Relaxed structures from a DFT study of the fcc Rh(001) / 15.6 O atoms per nm² / fcc Rh(001) junction

They can include metastable forms and reference structures, such as a clean host or a free molecule. Learned potentials proposed many of the starting structures, and made any amorphous part.

The stack (O9Rh80), relaxed in r2SCAN under constraints:
89
Lattice="7.6016 0 0 0 7.6016 0 0 0 32" pbc="T T F"
Rh 1.9 0 6.5
Rh 5.701 0 6.5
Rh 0 1.9 6.5
Rh 3.801 1.9 6.5
Rh 1.9 3.801 6.5
Rh 5.701 3.801 6.5
Rh 0 5.701 6.5
Rh 3.801 5.701 6.5
Rh 0 0 8.4
Rh 3.801 0 8.4
Rh 1.9 1.9 8.4
Rh 5.701 1.9 8.4
Rh 0 3.801 8.4
Rh 3.801 3.801 8.4
Rh 1.9 5.701 8.4
Rh 5.701 5.701 8.4
Rh 1.904 0.034 10.281
Rh 3.792 1.91 10.305
Rh 7.598 1.866 10.281
Rh 1.906 3.795 10.303
Rh 5.667 3.797 10.28
Rh 3.835 5.705 10.28
Rh 7.596 5.707 10.303
Rh 5.71 7.592 10.305
Rh 7.469 3.668 12.09
Rh 2.033 5.834 12.089
Rh 3.826 0.025 12.219
Rh 7.6 0.002 12.25
Rh 1.902 1.898 12.25
Rh 5.676 1.875 12.219
Rh 3.803 3.799 12.25
Rh 5.699 5.703 12.25
O 0.95 4.751 13.241
Rh 1.893 0.001 14.197
Rh 5.666 0.035 14.184
Rh 0.007 1.9 14.197
Rh 3.836 1.866 14.184
Rh 5.701 3.808 14.197
Rh 3.801 5.694 14.197
Rh 2.019 3.682 14.434
Rh 7.483 5.82 14.434
O 0.95 0.95 15.744
O 6.651 2.851 15.717
O 4.751 4.751 15.744
O 2.85 6.651 15.717
O 4.751 0.95 15.751
O 2.961 2.74 15.835
O 0.95 4.751 15.826
O 6.541 6.762 15.835
Rh 0.014 0.013 17.3
Rh 1.886 1.886 17.3
Rh 5.703 1.902 17.269
Rh 3.814 3.815 17.3
Rh 7.581 3.78 17.296
Rh 1.921 5.722 17.296
Rh 5.688 5.687 17.3
Rh 3.799 7.599 17.269
Rh 5.698 0.003 19.211
Rh 0.002 1.908 19.223
Rh 3.804 1.897 19.211
Rh 1.902 3.8 19.212
Rh 5.709 3.802 19.223
Rh 3.793 5.699 19.223
Rh 7.6 5.702 19.212
Rh 1.898 7.594 19.223
Rh 3.804 0.003 21.124
Rh 7.599 0 21.117
Rh 1.903 1.9 21.117
Rh 5.698 1.897 21.124
Rh 3.801 3.797 21.117
Rh 7.6 3.8 21.117
Rh 1.902 5.702 21.117
Rh 5.701 5.704 21.117
Rh 1.9 0 23.01
Rh 5.701 0 23.01
Rh 0 1.9 23.01
Rh 3.801 1.9 23.01
Rh 1.9 3.801 23.01
Rh 5.701 3.801 23.01
Rh 0 5.701 23.01
Rh 3.801 5.701 23.01
Rh 0 0 24.91
Rh 3.801 0 24.91
Rh 1.9 1.9 24.91
Rh 5.701 1.9 24.91
Rh 0 3.801 24.91
Rh 3.801 3.801 24.91
Rh 1.9 5.701 24.91
Rh 5.701 5.701 24.91

The stack (O9Rh80), relaxed in r2SCAN under constraints:
89
Lattice="7.6016 0 0 0 7.6016 0 0 0 32" pbc="T T F"
Rh 1.9 0 6.5
Rh 5.701 0 6.5
Rh 0 1.9 6.5
Rh 3.801 1.9 6.5
Rh 1.9 3.801 6.5
Rh 5.701 3.801 6.5
Rh 0 5.701 6.5
Rh 3.801 5.701 6.5
Rh 0 0 8.4
Rh 3.801 0 8.4
Rh 1.9 1.9 8.4
Rh 5.701 1.9 8.4
Rh 0 3.801 8.4
Rh 3.801 3.801 8.4
Rh 1.9 5.701 8.4
Rh 5.701 5.701 8.4
Rh 3.807 1.907 10.303
Rh 7.567 1.904 10.28
Rh 1.897 3.835 10.281
Rh 5.692 3.792 10.305
Rh 0.009 5.71 10.305
Rh 3.804 5.667 10.281
Rh 1.894 7.595 10.303
Rh 5.735 7.598 10.28
Rh 1.768 2.033 12.09
Rh 3.934 7.469 12.09
Rh 7.577 3.826 12.219
Rh 1.899 5.699 12.25
Rh 5.726 5.676 12.219
Rh 5.703 1.903 12.25
Rh 3.803 3.803 12.25
Rh 7.599 7.599 12.25
O 2.851 0.95 13.241
Rh 5.702 0.007 14.197
Rh 0 1.893 14.197
Rh 1.908 3.801 14.197
Rh 5.736 3.836 14.184
Rh 3.793 5.701 14.197
Rh 7.567 5.666 14.184
Rh 3.919 2.019 14.434
Rh 1.782 7.483 14.434
O 6.651 0.95 15.744
O 0.95 2.851 15.718
O 2.85 4.751 15.744
O 4.751 6.652 15.717
O 2.85 0.95 15.826
O 4.861 2.961 15.835
O 6.651 4.751 15.751
O 0.84 6.541 15.836
Rh 7.588 0.015 17.3
Rh 1.88 1.922 17.297
Rh 5.715 1.887 17.3
Rh 0.002 3.799 17.269
Rh 3.787 3.815 17.3
Rh 1.915 5.688 17.3
Rh 5.699 5.704 17.269
Rh 3.821 7.581 17.297
Rh 1.899 -0.001 19.213
Rh 5.694 0.002 19.223
Rh 0.007 1.899 19.223
Rh 3.802 1.902 19.213
Rh 1.902 3.794 19.223
Rh 5.705 3.805 19.211
Rh 3.799 5.709 19.223
Rh 7.598 5.698 19.211
Rh 3.802 0 21.117
Rh 1.899 1.902 21.117
Rh 5.702 1.904 21.117
Rh 3.804 3.802 21.117
Rh 7.599 3.805 21.124
Rh 1.898 5.701 21.117
Rh 5.705 5.698 21.124
Rh 0 7.599 21.117
Rh 1.901 0 23.01
Rh 5.701 0 23.01
Rh 0 1.901 23.01
Rh 3.801 1.901 23.01
Rh 1.901 3.801 23.01
Rh 5.701 3.801 23.01
Rh 0 5.702 23.01
Rh 3.801 5.702 23.01
Rh 0 0 24.91
Rh 3.801 0 24.91
Rh 1.901 1.901 24.91
Rh 5.701 1.901 24.91
Rh 0 3.801 24.91
Rh 3.801 3.801 24.91
Rh 1.901 5.702 24.91
Rh 5.701 5.702 24.91

The stack (O9Rh79), relaxed in r2SCAN under constraints:
88
Lattice="7.6016 0 0 0 7.6016 0 0 0 32" pbc="T T F"
Rh 1.9 0 6.5
Rh 5.701 0 6.5
Rh 0 1.9 6.5
Rh 3.801 1.9 6.5
Rh 1.9 3.801 6.5
Rh 5.701 3.801 6.5
Rh 0 5.701 6.5
Rh 3.801 5.701 6.5
Rh 0 0 8.4
Rh 3.801 0 8.4
Rh 1.9 1.9 8.4
Rh 5.701 1.9 8.4
Rh 0 3.801 8.4
Rh 3.801 3.801 8.4
Rh 1.9 5.701 8.4
Rh 5.701 5.701 8.4
Rh 1.908 0.002 10.289
Rh 0.01 1.894 10.284
Rh 3.797 1.905 10.286
Rh 1.907 3.794 10.302
Rh 5.699 3.793 10.289
Rh 3.807 5.692 10.285
Rh 7.599 5.704 10.297
Rh 5.716 7.586 10.283
Rh 1.906 1.907 12.208
Rh 5.791 1.934 12.161
Rh 0.004 3.817 12.202
Rh 3.793 3.795 12.209
Rh 1.885 5.698 12.202
Rh 5.719 5.679 12.202
Rh 3.768 7.513 12.161
Rh 0.021 7.583 12.201
O 4.986 0.717 13.44
Rh 1.861 0.002 14.14
Rh 0.046 1.959 14.136
Rh 1.863 3.838 14.141
Rh 5.699 3.84 14.14
Rh 3.742 5.655 14.136
Rh 7.492 5.811 14.159
Rh 3.787 1.915 14.372
O 6.633 2.863 15.645
O 2.838 6.669 15.644
O 0.924 0.975 15.665
O 2.756 2.945 15.718
O 0.879 4.822 15.661
O 4.726 4.777 15.665
O 6.576 6.727 15.664
O 4.666 1.035 15.887
Rh 7.531 0.03 17.15
Rh 5.671 5.772 17.15
Rh 3.709 0.03 17.234
Rh 1.823 1.946 17.209
Rh 5.67 1.993 17.234
Rh 3.755 3.878 17.209
Rh 7.551 3.854 17.184
Rh 1.847 5.752 17.183
Rh 5.654 0.047 19.128
Rh 1.836 0.056 19.123
Rh 3.745 1.956 19.131
Rh 7.544 1.952 19.124
Rh 1.848 3.853 19.122
Rh 5.644 3.865 19.123
Rh 7.553 5.749 19.121
Rh 3.749 5.759 19.124
Rh 3.747 0.052 21.024
Rh 7.547 0.054 21.025
Rh 1.847 1.954 21.028
Rh 5.649 1.953 21.024
Rh 3.747 3.854 21.028
Rh 7.547 3.858 21.026
Rh 1.843 5.756 21.027
Rh 5.647 5.756 21.025
Rh 1.846 0.054 22.916
Rh 5.647 0.054 22.916
Rh 3.747 1.954 22.916
Rh 7.547 1.954 22.916
Rh 1.846 3.855 22.916
Rh 5.647 3.855 22.916
Rh 3.747 5.755 22.916
Rh 7.547 5.755 22.916
Rh 3.747 0.054 24.817
Rh 7.547 0.054 24.817
Rh 1.846 1.954 24.817
Rh 5.647 1.954 24.817
Rh 3.747 3.855 24.817
Rh 7.547 3.855 24.817
Rh 1.846 5.755 24.817
Rh 5.647 5.755 24.817

The stack (O9Rh79), relaxed in r2SCAN under constraints:
88
Lattice="7.6016 0 0 0 7.6016 0 0 0 32" pbc="T T F"
Rh 1.9 0 6.5
Rh 5.701 0 6.5
Rh 0 1.9 6.5
Rh 3.801 1.9 6.5
Rh 1.9 3.801 6.5
Rh 5.701 3.801 6.5
Rh 0 5.701 6.5
Rh 3.801 5.701 6.5
Rh 0 0 8.4
Rh 3.801 0 8.4
Rh 1.9 1.9 8.4
Rh 5.701 1.9 8.4
Rh 0 3.801 8.4
Rh 3.801 3.801 8.4
Rh 1.9 5.701 8.4
Rh 5.701 5.701 8.4
Rh 1.902 0.032 10.279
Rh 3.796 1.906 10.315
Rh 7.599 1.87 10.271
Rh 1.911 3.79 10.302
Rh 5.669 3.799 10.279
Rh 3.832 5.704 10.27
Rh 7.593 5.71 10.304
Rh 5.707 7.596 10.31
Rh 7.476 3.669 12.08
Rh 2.034 5.827 12.08
Rh 3.827 0.044 12.239
Rh 5.659 1.874 12.24
Rh 5.703 5.707 12.236
Rh 7.598 7.599 12.235
Rh 1.928 1.89 12.257
Rh 3.811 3.774 12.257
O 1.021 4.681 13.243
Rh 5.577 0.124 14.181
Rh 0.002 1.891 14.154
Rh 5.719 3.835 14.164
Rh 3.81 5.7 14.154
Rh 1.866 7.585 14.164
Rh 2.147 3.554 14.367
Rh 7.514 5.788 14.395
O 0.955 0.948 15.7
O 4.717 0.984 15.737
O 6.651 2.852 15.667
O 4.754 4.746 15.7
O 2.849 6.651 15.667
O 2.995 2.707 15.839
O 1 4.701 15.752
O 6.537 6.767 15.751
Rh 1.908 1.879 17.236
Rh 5.712 1.877 17.192
Rh 3.822 3.793 17.236
Rh 7.595 3.777 17.233
Rh 1.924 5.708 17.233
Rh 5.706 5.682 17.237
Rh 0.02 7.597 17.237
Rh 3.823 7.591 17.192
Rh 5.718 3.788 19.15
Rh 0.011 1.894 19.157
Rh 3.816 1.886 19.157
Rh 1.909 3.793 19.161
Rh 0.01 5.692 19.152
Rh 3.807 5.69 19.157
Rh 1.913 7.584 19.15
Rh 5.71 7.593 19.157
Rh 1.916 1.887 21.055
Rh 5.709 1.888 21.062
Rh 0.01 3.786 21.054
Rh 3.814 3.785 21.055
Rh 1.916 5.691 21.054
Rh 5.71 5.693 21.053
Rh 0.009 7.593 21.053
Rh 3.813 7.594 21.062
Rh 0.012 1.889 22.947
Rh 3.812 1.889 22.947
Rh 1.912 3.789 22.947
Rh 5.713 3.789 22.947
Rh 0.012 5.69 22.947
Rh 3.812 5.69 22.947
Rh 1.912 7.59 22.947
Rh 5.713 7.59 22.947
Rh 1.912 1.889 24.847
Rh 5.713 1.889 24.847
Rh 0.012 3.789 24.847
Rh 3.812 3.789 24.847
Rh 1.912 5.69 24.847
Rh 5.713 5.69 24.847
Rh 0.012 7.59 24.847
Rh 3.812 7.59 24.847

The stack (O9Rh80), relaxed in r2SCAN under constraints:
89
Lattice="7.6016 0 0 0 7.6016 0 0 0 32" pbc="T T F"
Rh 1.9 0 6.5
Rh 5.701 0 6.5
Rh 0 1.9 6.5
Rh 3.801 1.9 6.5
Rh 1.9 3.801 6.5
Rh 5.701 3.801 6.5
Rh 0 5.701 6.5
Rh 3.801 5.701 6.5
Rh 0 0 8.4
Rh 3.801 0 8.4
Rh 1.9 1.9 8.4
Rh 5.701 1.9 8.4
Rh 0 3.801 8.4
Rh 3.801 3.801 8.4
Rh 1.9 5.701 8.4
Rh 5.701 5.701 8.4
Rh 1.902 0 10.295
Rh 0 1.901 10.292
Rh 3.801 1.898 10.295
Rh 1.9 3.801 10.292
Rh 5.702 3.802 10.298
Rh 3.805 5.705 10.282
Rh 7.6 5.7 10.298
Rh 5.698 7.596 10.282
Rh 3.796 0.005 12.193
Rh 7.595 0.002 12.169
Rh 1.888 1.913 12.225
Rh 5.718 1.897 12.188
Rh 0.018 3.782 12.227
Rh 3.799 3.807 12.169
Rh 1.904 5.684 12.189
Rh 5.695 5.707 12.193
Rh 5.721 0.032 14.106
Rh 3.866 1.955 14.054
Rh 5.692 3.795 14.099
Rh 0.006 5.711 14.099
Rh 3.768 5.681 14.105
Rh 1.846 7.536 14.054
Rh 0.058 1.947 14.225
Rh 1.853 3.743 14.225
O 2.916 0.885 15.413
O 6.526 4.876 15.545
O 4.798 6.604 15.582
O 6.627 0.999 15.653
O 4.725 2.889 15.683
O 2.801 4.775 15.654
O 0.912 6.678 15.683
Rh 1.736 2.065 16.447
Rh 7.48 3.922 16.896
Rh 3.847 7.555 16.977
Rh 7.595 0.082 17.196
Rh 5.664 1.943 17.207
Rh 3.719 3.808 17.196
Rh 1.858 5.739 17.207
Rh 5.672 5.732 17.227
O 2.69 1.111 18.015
O 0.934 2.867 18.045
Rh 5.617 0.024 19.173
Rh 5.687 3.865 19.17
Rh 7.537 5.715 19.17
Rh 3.777 5.786 19.173
Rh 7.448 1.829 19.294
Rh 3.847 2.054 19.281
Rh 1.972 3.956 19.294
Rh 1.747 7.555 19.28
Rh 3.763 0.038 21.133
Rh 1.857 1.945 21.142
Rh 5.65 1.943 21.148
Rh 7.552 3.85 21.128
Rh 5.658 5.744 21.12
Rh 1.858 5.753 21.148
Rh 7.536 0.017 21.152
Rh 3.784 3.867 21.152
Rh 1.858 0.042 23.032
Rh 5.659 0.042 23.032
Rh 3.759 1.943 23.032
Rh 7.56 1.943 23.032
Rh 1.858 3.843 23.032
Rh 5.659 3.843 23.032
Rh 3.759 5.744 23.032
Rh 7.56 5.744 23.032
Rh 3.759 0.042 24.933
Rh 7.56 0.042 24.933
Rh 1.858 1.943 24.933
Rh 5.659 1.943 24.933
Rh 3.759 3.843 24.933
Rh 7.56 3.843 24.933
Rh 1.858 5.744 24.933
Rh 5.659 5.744 24.933

The stack (O9Rh79), relaxed in r2SCAN under constraints:
88
Lattice="7.6016 0 0 0 7.6016 0 0 0 32" pbc="T T F"
Rh 1.9 0 6.5
Rh 5.701 0 6.5
Rh 0 1.9 6.5
Rh 3.801 1.9 6.5
Rh 1.9 3.801 6.5
Rh 5.701 3.801 6.5
Rh 0 5.701 6.5
Rh 3.801 5.701 6.5
Rh 0 0 8.4
Rh 3.801 0 8.4
Rh 1.9 1.9 8.4
Rh 5.701 1.9 8.4
Rh 0 3.801 8.4
Rh 3.801 3.801 8.4
Rh 1.9 5.701 8.4
Rh 5.701 5.701 8.4
Rh 1.901 0.001 10.293
Rh 5.701 0.004 10.293
Rh 0 1.902 10.29
Rh 3.8 1.899 10.293
Rh 1.899 3.8 10.29
Rh 5.703 3.798 10.293
Rh 0.002 5.7 10.293
Rh 3.797 5.701 10.293
Rh 3.8 0 12.202
Rh 1.902 1.898 12.201
Rh 5.708 1.902 12.194
Rh 0.004 3.797 12.21
Rh 3.803 3.808 12.182
Rh 1.899 5.695 12.194
Rh 5.699 5.704 12.185
Rh 7.594 7.599 12.182
Rh 1.869 0.002 14.102
Rh 0.02 1.875 14.147
Rh 3.799 1.933 14.102
Rh 1.924 3.781 14.146
Rh 5.705 3.81 14.112
Rh 3.807 5.705 14.124
Rh 7.592 5.698 14.112
Rh 5.697 7.596 14.125
O 1.009 0.978 15.645
O 4.759 1.013 15.596
O 2.823 2.793 15.644
O 6.668 2.851 15.621
O 0.949 4.734 15.621
O 4.715 4.712 15.639
O 2.787 6.642 15.595
O 6.691 6.688 15.639
Rh 3.276 0.523 16.935
Rh 0.063 0.091 17.148
Rh 3.71 3.738 17.148
Rh 0.037 3.763 17.146
Rh 5.854 5.548 17.086
Rh 5.701 1.954 17.173
Rh 1.847 5.7 17.173
O 4.509 6.893 17.757
Rh 1.866 0.042 19.077
Rh 5.738 0.102 19.104
Rh 0.016 1.929 19.078
Rh 3.759 1.935 19.076
Rh 1.871 3.784 19.079
Rh 5.691 3.812 19.103
Rh 3.699 5.664 19.103
Rh 7.59 5.712 19.102
Rh 3.774 0.026 20.998
Rh 7.563 0.018 20.989
Rh 1.877 1.923 20.984
Rh 5.675 1.921 21.013
Rh 3.783 3.839 20.989
Rh 7.579 3.823 20.994
Rh 1.879 5.727 21.013
Rh 5.684 5.718 20.987
Rh 1.88 0.02 22.887
Rh 5.68 0.02 22.887
Rh 3.78 1.921 22.887
Rh 7.581 1.921 22.887
Rh 1.88 3.821 22.887
Rh 5.68 3.821 22.887
Rh 3.78 5.722 22.887
Rh 7.581 5.722 22.887
Rh 3.78 0.02 24.787
Rh 7.581 0.02 24.787
Rh 1.88 1.921 24.787
Rh 5.68 1.921 24.787
Rh 3.78 3.821 24.787
Rh 7.581 3.821 24.787
Rh 1.88 5.722 24.787
Rh 5.68 5.722 24.787

The stack (O9Rh79), relaxed in r2SCAN under constraints:
88
Lattice="7.6016 0 0 0 7.6016 0 0 0 32" pbc="T T F"
Rh 1.9 0 6.5
Rh 5.701 0 6.5
Rh 0 1.9 6.5
Rh 3.801 1.9 6.5
Rh 1.9 3.801 6.5
Rh 5.701 3.801 6.5
Rh 0 5.701 6.5
Rh 3.801 5.701 6.5
Rh 0 0 8.4
Rh 3.801 0 8.4
Rh 1.9 1.9 8.4
Rh 5.701 1.9 8.4
Rh 0 3.801 8.4
Rh 3.801 3.801 8.4
Rh 1.9 5.701 8.4
Rh 5.701 5.701 8.4
Rh 0.001 1.904 10.29
Rh 3.806 1.904 10.289
Rh 1.905 3.795 10.293
Rh 5.702 3.808 10.299
Rh -0.001 5.694 10.299
Rh 3.796 5.707 10.293
Rh 1.895 7.598 10.289
Rh 5.701 7.598 10.29
Rh 7.589 0.013 12.17
Rh 1.919 1.94 12.2
Rh 5.714 1.887 12.17
Rh 3.825 3.839 12.212
Rh 7.595 3.793 12.215
Rh 1.876 5.663 12.212
Rh 5.708 5.709 12.215
Rh 3.782 7.562 12.2
Rh 3.818 1.937 13.985
Rh 1.883 7.565 13.985
Rh 5.675 0.042 14.134
Rh 0.026 1.859 14.134
Rh 5.755 3.77 14.141
Rh 7.548 5.732 14.141
Rh 1.959 3.744 14.171
Rh 3.742 5.758 14.172
O 4.581 4.53 15.563
O 1.12 4.971 15.563
O 0.936 0.707 15.659
O 4.765 1.193 15.659
O 6.773 2.833 15.67
O 6.53 6.668 15.67
Rh 2.851 0.95 16.194
O 2.269 2.861 16.163
O 3.432 6.641 16.163
Rh 0.51 3.628 16.976
Rh 5.191 5.873 16.976
Rh 5.728 1.906 17.232
Rh 7.575 7.595 17.232
Rh 3.699 3.714 17.311
Rh 2.003 5.787 17.311
O 6.651 4.751 17.768
Rh 1.909 0.066 19.076
Rh 3.792 1.834 19.076
Rh 0.023 1.928 19.061
Rh 5.678 7.573 19.061
Rh 5.641 3.726 19.151
Rh 1.906 3.783 19.183
Rh 3.795 5.718 19.183
Rh 0.06 5.776 19.151
Rh 7.6 0.006 21.026
Rh 1.903 1.902 21.014
Rh 5.703 1.894 21.026
Rh 0.001 3.791 21.035
Rh 3.815 3.794 21.043
Rh 1.886 5.708 21.043
Rh 5.7 5.71 21.035
Rh 3.799 7.599 21.014
Rh 1.901 0 22.919
Rh 5.701 0 22.919
Rh 0 1.9 22.919
Rh 3.801 1.9 22.919
Rh 1.901 3.8 22.919
Rh 5.701 3.8 22.919
Rh 0 5.701 22.919
Rh 3.801 5.701 22.919
Rh 0 0 24.819
Rh 3.801 0 24.819
Rh 1.901 1.9 24.819
Rh 5.701 1.9 24.819
Rh 0 3.8 24.819
Rh 3.801 3.8 24.819
Rh 1.901 5.701 24.819
Rh 5.701 5.701 24.819

The stack (O9Rh80), relaxed in r2SCAN under constraints:
89
Lattice="7.6016 0 0 0 7.6016 0 0 0 32" pbc="T T F"
Rh 1.9 0 6.5
Rh 5.701 0 6.5
Rh 0 1.9 6.5
Rh 3.801 1.9 6.5
Rh 1.9 3.801 6.5
Rh 5.701 3.801 6.5
Rh 0 5.701 6.5
Rh 3.801 5.701 6.5
Rh 0 0 8.4
Rh 3.801 0 8.4
Rh 1.9 1.9 8.4
Rh 5.701 1.9 8.4
Rh 0 3.801 8.4
Rh 3.801 3.801 8.4
Rh 1.9 5.701 8.4
Rh 5.701 5.701 8.4
Rh 1.903 0.002 10.292
Rh 3.799 1.897 10.292
Rh 7.601 1.902 10.296
Rh 1.899 3.802 10.296
Rh 5.705 3.804 10.288
Rh 3.808 5.703 10.293
Rh 7.599 5.698 10.288
Rh 5.699 7.594 10.293
Rh 3.794 0.007 12.206
Rh 1.884 1.918 12.203
Rh 5.688 1.872 12.171
Rh 3.816 3.787 12.174
Rh 7.583 3.819 12.226
Rh 1.929 5.715 12.171
Rh 5.706 5.696 12.236
Rh 0.015 7.587 12.175
Rh 7.512 1.817 14.048
Rh 1.983 3.891 14.048
Rh 3.835 1.944 14.09
Rh 1.857 7.567 14.09
Rh 5.752 3.839 14.186
Rh 3.82 5.711 14.159
Rh 7.564 5.651 14.186
Rh 5.692 7.583 14.159
O 0.89 2.911 15.337
O 2.938 0.863 15.527
O 6.565 1.019 15.707
O 4.683 2.961 15.657
O 2.782 4.838 15.707
O 4.927 6.476 15.68
O 0.84 6.719 15.657
Rh 7.233 4.171 16.352
Rh 1.822 1.979 16.739
Rh 3.917 7.486 17.057
Rh 5.671 2.088 17.203
Rh 1.713 5.733 17.204
Rh 7.522 0.097 17.252
Rh 3.704 3.881 17.252
Rh 5.699 5.703 17.468
O 0.696 3.105 17.908
O 2.773 1.028 18.137
Rh 5.583 0.097 19.233
Rh 3.704 5.82 19.233
Rh 7.411 1.962 19.274
Rh 5.611 3.916 19.287
Rh 1.839 3.992 19.273
Rh 7.487 5.792 19.287
Rh 3.813 2.122 19.353
Rh 1.679 7.589 19.352
Rh 3.701 0.101 21.193
Rh 7.475 0.119 21.198
Rh 1.802 2 21.197
Rh 5.604 2.006 21.215
Rh 3.682 3.928 21.198
Rh 7.496 3.906 21.19
Rh 1.795 5.799 21.215
Rh 5.588 5.815 21.185
Rh 1.796 0.105 23.088
Rh 5.597 0.105 23.088
Rh 3.696 2.006 23.088
Rh 7.497 2.006 23.088
Rh 1.796 3.906 23.088
Rh 5.597 3.906 23.088
Rh 3.696 5.806 23.088
Rh 7.497 5.806 23.088
Rh 3.696 0.105 24.988
Rh 7.497 0.105 24.988
Rh 1.796 2.006 24.988
Rh 5.597 2.006 24.988
Rh 3.696 3.906 24.988
Rh 7.497 3.906 24.988
Rh 1.796 5.806 24.988
Rh 5.597 5.806 24.988

The stack (O9Rh78), relaxed in r2SCAN under constraints:
87
Lattice="7.6016 0 0 0 7.6016 0 0 0 32" pbc="T T F"
Rh 1.9 0 6.5
Rh 5.701 0 6.5
Rh 0 1.9 6.5
Rh 3.801 1.9 6.5
Rh 1.9 3.801 6.5
Rh 5.701 3.801 6.5
Rh 0 5.701 6.5
Rh 3.801 5.701 6.5
Rh 0 0 8.4
Rh 3.801 0 8.4
Rh 1.9 1.9 8.4
Rh 5.701 1.9 8.4
Rh 0 3.801 8.4
Rh 3.801 3.801 8.4
Rh 1.9 5.701 8.4
Rh 5.701 5.701 8.4
Rh 5.702 0 10.291
Rh 0.001 1.902 10.291
Rh 3.794 1.902 10.287
Rh 1.897 3.802 10.295
Rh 5.701 3.804 10.285
Rh 0.005 5.698 10.295
Rh 3.801 5.7 10.285
Rh 1.899 7.597 10.288
Rh 3.809 0.003 12.18
Rh 1.905 1.92 12.195
Rh 5.696 1.897 12.175
Rh 0.021 3.811 12.214
Rh 3.781 3.799 12.2
Rh 1.893 5.67 12.222
Rh 5.697 5.695 12.178
Rh 7.599 7.591 12.176
Rh 7.55 1.92 14.045
Rh 1.944 7.579 14.042
Rh 3.759 1.97 14.081
Rh 5.697 3.803 14.089
Rh 3.825 5.722 14.093
Rh 5.716 7.582 14.139
Rh 0.038 5.661 14.154
O 1.002 1.016 15.368
O 2.86 2.956 15.532
O 4.699 0.948 15.599
O 6.615 2.812 15.627
O 0.924 4.713 15.632
O 4.767 4.778 15.606
O 2.809 6.611 15.624
O 6.689 6.663 15.606
Rh 1.898 1.907 16.863
Rh 5.594 1.916 17.126
Rh 3.758 3.777 17.083
Rh 7.549 3.817 17.099
Rh 1.869 5.607 17.1
Rh 5.743 5.773 17.109
Rh 3.777 7.56 17.122
O 0.667 0.72 17.8
Rh 3.727 1.869 19.048
Rh 1.841 3.76 19.05
Rh 5.624 3.782 19.047
Rh 3.748 5.659 19.034
Rh 7.445 1.907 19.088
Rh 7.513 5.646 19.06
Rh 1.861 7.477 19.075
Rh 5.615 7.548 19.054
Rh 3.724 3.762 20.95
Rh 1.834 1.869 20.964
Rh 5.622 1.86 20.965
Rh 7.536 3.756 20.964
Rh 1.827 5.659 20.962
Rh 5.635 5.666 20.955
Rh 7.52 7.55 20.967
Rh 3.722 7.57 20.961
Rh 3.731 1.864 22.85
Rh 7.532 1.864 22.85
Rh 1.831 3.765 22.85
Rh 5.632 3.765 22.85
Rh 3.731 5.665 22.85
Rh 7.532 5.665 22.85
Rh 1.831 7.566 22.85
Rh 5.632 7.566 22.85
Rh 1.831 1.864 24.751
Rh 5.632 1.864 24.751
Rh 3.731 3.765 24.751
Rh 7.532 3.765 24.751
Rh 1.831 5.665 24.751
Rh 5.632 5.665 24.751
Rh 3.731 7.566 24.751
Rh 7.532 7.566 24.751

The stack (O9Rh79), relaxed in r2SCAN under constraints:
88
Lattice="7.6016 0 0 0 7.6016 0 0 0 32" pbc="T T F"
Rh 1.9 0 6.5
Rh 5.701 0 6.5
Rh 0 1.9 6.5
Rh 3.801 1.9 6.5
Rh 1.9 3.801 6.5
Rh 5.701 3.801 6.5
Rh 0 5.701 6.5
Rh 3.801 5.701 6.5
Rh 0 0 8.4
Rh 3.801 0 8.4
Rh 1.9 1.9 8.4
Rh 5.701 1.9 8.4
Rh 0 3.801 8.4
Rh 3.801 3.801 8.4
Rh 1.9 5.701 8.4
Rh 5.701 5.701 8.4
Rh 1.901 0 10.288
Rh 3.799 1.903 10.294
Rh 7.601 1.895 10.293
Rh 1.898 3.802 10.296
Rh 5.701 3.8 10.287
Rh 0 5.702 10.295
Rh 3.803 5.706 10.287
Rh 5.702 7.598 10.298
Rh 3.811 0.018 12.187
Rh 1.89 1.89 12.191
Rh 5.714 1.922 12.209
Rh 0 3.791 12.226
Rh 3.786 3.807 12.182
Rh 1.912 5.724 12.191
Rh 5.691 5.685 12.188
Rh 0.003 7.577 12.197
Rh 1.889 0.026 14.131
Rh 3.751 1.935 14.08
Rh 1.9 3.846 14.061
Rh 0.041 5.653 14.133
Rh 3.82 5.718 14.108
Rh 5.733 7.569 14.065
Rh 7.523 1.945 14.164
Rh 5.743 3.733 14.163
O 4.721 0.935 15.503
O 0.96 1.073 15.594
O 2.973 3.042 15.628
O 4.901 4.84 15.581
O 2.85 6.662 15.633
O 6.746 6.692 15.591
O 0.93 4.63 15.798
Rh 5.916 2.094 16.486
Rh 1.399 2.9 16.794
Rh 3.956 0.01 17.114
Rh 0.027 0.082 17.125
Rh 4.015 3.936 17.153
Rh 1.907 5.734 17.162
Rh 5.787 5.845 17.151
O 7.111 3.139 17.598
O 2.582 1.416 17.69
Rh 3.938 2.084 19.018
Rh 1.939 0.114 19.06
Rh 5.802 0.117 19.083
Rh 0.107 1.987 19.124
Rh 2.047 3.985 19.12
Rh 5.849 3.971 19.081
Rh 0.119 5.846 19.095
Rh 3.936 5.835 19.105
Rh 3.918 0.125 20.99
Rh 0.107 0.154 21.008
Rh 2.019 2.044 20.998
Rh 5.785 2.021 20.977
Rh 3.939 3.928 20.983
Rh 0.132 3.951 20.996
Rh 5.824 5.839 21.001
Rh 2.015 5.858 20.979
Rh 2.02 0.133 22.879
Rh 5.82 0.133 22.879
Rh 0.119 2.033 22.879
Rh 3.92 2.033 22.879
Rh 2.02 3.934 22.879
Rh 5.82 3.934 22.879
Rh 0.119 5.834 22.879
Rh 3.92 5.834 22.879
Rh 0.119 0.133 24.78
Rh 3.92 0.133 24.78
Rh 2.02 2.033 24.78
Rh 5.82 2.033 24.78
Rh 0.119 3.934 24.78
Rh 3.92 3.934 24.78
Rh 2.02 5.834 24.78
Rh 5.82 5.834 24.78
